Relaxed crystal structures

HfTe3O8 (Ia-3), relaxed in HSE06:
{"group": "Ia-3", "cell": {"a": 11.446}, "sites": [["Hf", "8a", 0, 0, 0], ["Te", "24d", 0.1964, 0, 0.25], ["O", "16c", 0.1645, 0.1645, 0.1645], ["O", "48e", 0.063, 0.1414, 0.5935]]}

GeTe3O8 (Ia-3), relaxed in HSE06:
{"group": "Ia-3", "cell": {"a": 10.969}, "sites": [["Ge", "8a", 0, 0, 0], ["Te", "24d", 0.2007, 0, 0.25], ["O", "16c", 0.171, 0.171, 0.171], ["O", "48e", 0.0621, 0.1339, 0.5907]]}

ZrTe3O8 (Ia-3), relaxed in HSE06:
{"group": "Ia-3", "cell": {"a": 11.469}, "sites": [["Zr", "8a", 0, 0, 0], ["Te", "24d", 0.1964, 0, 0.25], ["O", "16c", 0.1643, 0.1643, 0.1643], ["O", "48e", 0.063, 0.1416, 0.5939]]}

ZrTe3O8 (Ia-3), relaxed in HSEsol:
{"group": "Ia-3", "cell": {"a": 11.255}, "sites": [["Zr", "8a", 0, 0, 0], ["Te", "24d", 0.204, 0, 0.25], ["O", "16c", 0.1659, 0.1659, 0.1659], ["O", "48e", 0.0646, 0.1394, 0.6002]]}

ThTe3O8 (Ia-3), relaxed in HSE06:
{"group": "Ia-3", "cell": {"a": 12.038}, "sites": [["Th", "8a", 0, 0, 0], ["Te", "24d", 0.1793, 0, 0.25], ["O", "16c", 0.1422, 0.1422, 0.1422], ["O", "48e", 0.0749, 0.156, 0.5835]]}

SiTe3O8 (Ia-3), relaxed in HSE06:
{"group": "Ia-3", "cell": {"a": 10.81}, "sites": [["Si", "8a", 0, 0, 0], ["Te", "24d", 0.1998, 0, 0.25], ["O", "16c", 0.1743, 0.1743, 0.1743], ["O", "48e", 0.058, 0.1303, 0.5871]]}

TeO2 (Ia-3), relaxed in HSE06:
{"group": "Ia-3", "cell": {"a": 11.626}, "sites": [["Te", "8a", 0, 0, 0], ["Te", "24d", 0.1911, 0, 0.25], ["O", "16c", 0.1583, 0.1583, 0.1583], ["O", "48e", 0.0688, 0.1457, 0.59]]}
